Relaxed crystal structures

Ba3Hf2O6(O2) (C2/m), relaxed in HSE06:
{"group": "C2/m", "cell": {"a": 22.319, "b": 4.2, "c": 8.509, "beta": 100.89}, "sites": [["Ba", "2b", 0, 0.5, 0], ["Ba", "2d", 0, 0.5, 0.5], ["Ba", "4i", 0.6831, 0, 0.0677], ["Ba", "4i", 0.6829, 0, 0.6103], ["Hf", "4i", 0.0985, 0, 0.2974], ["Hf", "4i", 0.0914, 0, 0.7951], ["O", "4i", 0.0053, 0, 0.2547], ["O", "4i", 0.6044, 0, 0.2992], ["O", "4i", 0.5901, 0, 0.7946], ["O", "4i", 0.0888, 0, 0.0408], ["O", "4i", 0.0906, 0, 0.5478], ["O", "4i", 0.186, 0, 0.8473], ["O", "4i", 0.1961, 0, 0.2594], ["O", "4i", 0.1952, 0, 0.428]]}

Li2Sr3(O2)4 (C2/m), relaxed in HSE06:
{"group": "C2/m", "cell": {"a": 7.733, "b": 3.467, "c": 12.339, "beta": 98.5}, "sites": [["Sr", "2a", 0, 0, 0], ["Sr", "4i", 0.8377, 0, 0.256], ["Li", "4i", 0.6164, 0, 0.4373], ["O", "4i", 0.3321, 0, 0.0986], ["O", "4i", 0.5115, 0, 0.1578], ["O", "4i", 0.1777, 0, 0.3623], ["O", "4i", 0.3646, 0, 0.4064]]}

Na2Sr3(O2)4 (C2/c), relaxed in HSE06:
{"group": "C2/c", "cell": {"a": 27.441, "b": 3.778, "c": 7.233, "beta": 93.81}, "sites": [["Na", "8f", 0.2142, 0.1863, 0.3298], ["Sr", "4e", 0, 0.8291, 0.25], ["Sr", "8f", 0.1186, 0.3204, 0.0289], ["O", "8f", 0.0406, 0.3298, 0.4446], ["O", "8f", 0.0781, 0.1744, 0.3332], ["O", "8f", 0.1579, 0.2017, 0.7201], ["O", "8f", 0.1999, 0.3474, 0.6269]]}

Na2Ca3(O2)4 (C2/c), relaxed in HSE06:
{"group": "C2/c", "cell": {"a": 26.683, "b": 3.626, "c": 6.796, "beta": 93.16}, "sites": [["Na", "8f", 0.213, 0.1281, 0.3386], ["Ca", "4e", 0, 0.8392, 0.25], ["Ca", "8f", 0.1152, 0.3234, 0.021], ["O", "8f", 0.0386, 0.3424, 0.4395], ["O", "8f", 0.0769, 0.1589, 0.3277], ["O", "8f", 0.1524, 0.2116, 0.7044], ["O", "8f", 0.1973, 0.3901, 0.6282]]}

Li2Ba3(O2)4 (P-1), relaxed in HSE06:
{"group": "P-1", "cell": {"a": 3.801, "b": 4.298, "c": 12.927, "alpha": 92.49, "beta": 95.34, "gamma": 114.87}, "sites": [["Li", "2i", 0.1431, 0.8082, 0.5373], ["Ba", "1a", 0, 0, 0], ["Ba", "2i", 0.3513, 0.5651, 0.26], ["O", "2i", 0.0862, 0.3855, 0.6026], ["O", "2i", 0.1867, 0.9799, 0.3961], ["O", "2i", 0.2641, 0.5751, 0.8993], ["O", "2i", 0.383, 0.8767, 0.8405]]}

Li2Ba3(O2)4 (C2/c), relaxed in HSE06:
{"group": "C2/c", "cell": {"a": 26.259, "b": 3.689, "c": 7.776, "beta": 96.64}, "sites": [["Li", "8f", 0.2214, 0.3192, 0.3408], ["Ba", "4e", 0, 0.7553, 0.25], ["Ba", "8f", 0.1295, 0.2355, 0.0391], ["O", "8f", 0.051, 0.2616, 0.4703], ["O", "8f", 0.0786, 0.2538, 0.3182], ["O", "8f", 0.183, 0.2085, 0.7642], ["O", "8f", 0.2087, 0.3296, 0.6158]]}

Na2Sr3(O2)4 (C2/m), relaxed in HSE06:
{"group": "C2/m", "cell": {"a": 7.659, "b": 3.561, "c": 13.298, "beta": 98.97}, "sites": [["Na", "4i", 0.3621, 0, 0.5757], ["Sr", "2a", 0, 0, 0], ["Sr", "4i", 0.1568, 0, 0.7638], ["O", "4i", 0.1806, 0, 0.317], ["O", "4i", 0.333, 0, 0.0885], ["O", "4i", 0.3376, 0, 0.3971], ["O", "4i", 0.4888, 0, 0.8519]]}

Na2Sr3(O2)4 (P-1), relaxed in HSE06:
{"group": "P-1", "cell": {"a": 3.789, "b": 4.299, "c": 12.945, "alpha": 89.31, "beta": 98.65, "gamma": 117.22}, "sites": [["Na", "2i", 0.1647, 0.8193, 0.5592], ["Sr", "1a", 0, 0, 0], ["Sr", "2i", 0.2831, 0.5818, 0.2453], ["O", "2i", 0.0948, 0.3001, 0.6198], ["O", "2i", 0.2206, 0.0371, 0.3531], ["O", "2i", 0.3434, 0.5418, 0.8857], ["O", "2i", 0.362, 0.887, 0.8671]]}
